Relaxed point defects in CuSnSe4Ag5Ta5Te20Cs12 (F222)

Each is one defect in a periodic cell, named by the atoms that it adds and removes. Nearby atoms may have rearranged, and its site needn't be the most stable one. Unless it was free, the lattice is the bulk crystal's, which may come from another functional.

One Ag vacancy (Ag9Cs24Cu2Se8Sn2Ta10Te40, net moment 0.8 μB), relaxed in r2SCAN+rVV10:
95
Lattice="-12.8379 0 0 -22.4664 0 13.1968 -3.2095 22.1213 0" pbc="T T T"
Cu -12.837 0.001 0.016
Sn -9.628 0.008 0.001
Sn -3.209 0.001 0
Ta -6.42 7.219 0.006
Ag -3.21 7.191 -0.001
Ag -12.838 14.932 -0.001
Ta -3.209 14.898 -0.001
Se -14.392 1.187 1.494
Se -7.957 1.193 1.477
Te -14.281 5.669 1.539
Te -7.875 5.67 1.543
Te -4.94 8.747 1.546
Te -11.366 8.772 1.516
Te -11.107 13.356 1.525
Te -4.689 13.357 1.526
Te -14.604 16.446 1.549
Te -8.186 16.447 1.549
Se -14.489 20.936 1.496
Se -8.087 20.92 1.47
Cs -17.722 18.764 1.74
Cs -11.307 18.765 1.734
Cs -11.154 3.378 1.759
Cs -4.754 3.359 1.763
Cs -14.453 11.045 1.765
Cs -8.023 11.052 1.769
Cs -16.1 0.032 4.655
Cs -9.601 0.073 4.672
Cs -19.306 7.241 4.799
Cs -12.805 7.279 4.772
Cs -22.449 14.801 4.789
Cs -16.029 14.8 4.793
Te -12.762 2.104 5.045
Te -16.167 5.151 5.024
Te -22.33 9.521 5.047
Te -12.968 12.559 5.047
Te -19.11 17.002 5.029
Te -12.692 16.995 5.029
Te -19.225 2.253 5.111
Te -9.701 5.001 5.07
Te -15.91 9.505 5.05
Te -19.384 12.569 5.05
Te -22.583 20.02 5.053
Te -16.165 20.032 5.053
Ta -24.1 3.623 6.596
Ta -17.622 3.624 6.604
Ag -14.443 3.663 6.604
Ag -24.073 11.032 6.605
Ta -20.861 11.046 6.597
Ag -17.65 11.032 6.594
Ta -14.442 11.036 6.597
Ta -24.071 18.507 6.599
Ag -20.861 18.484 6.607
Ta -17.652 18.516 6.599
Ag -14.444 18.484 6.596
Te -22.502 2.249 8.092
Te -19.178 5.006 8.13
Te -25.815 9.507 8.147
Te -19.395 9.521 8.148
Te -22.336 12.569 8.145
Te -15.915 12.559 8.148
Te -25.556 20.019 8.147
Te -19.137 20.029 8.149
Te -16.127 2.102 8.157
Te -25.552 5.153 8.176
Te -29.035 17 8.168
Te -22.615 16.992 8.169
Cs -22.418 7.244 8.396
Cs -16.077 7.281 8.423
Cs -25.698 14.799 8.402
Cs -19.274 14.804 8.402
Cs -25.625 0.031 8.543
Cs -19.285 0.073 8.527
Cs -30.571 3.378 11.44
Cs -24.133 3.358 11.436
Cs -27.271 11.045 11.431
Cs -33.7 11.052 11.426
Cs -30.418 18.763 11.46
Cs -23.995 18.765 11.464
Te -23.947 8.748 11.649
Te -33.537 16.447 11.646
Te -27.118 16.449 11.647
Se -27.332 1.186 11.704
Se -20.928 1.195 11.722
Te -27.444 5.668 11.657
Te -21.013 5.67 11.652
Te -30.358 8.772 11.678
Te -30.615 13.357 11.667
Te -24.197 13.357 11.668
Se -33.651 20.938 11.702
Se -27.216 20.921 11.728
Cu -28.885 0.002 13.184
Ta -35.305 7.219 13.189
Ag -32.095 7.199 13.195
Ta -32.094 14.897 13.195
Ag -28.885 14.934 13.195
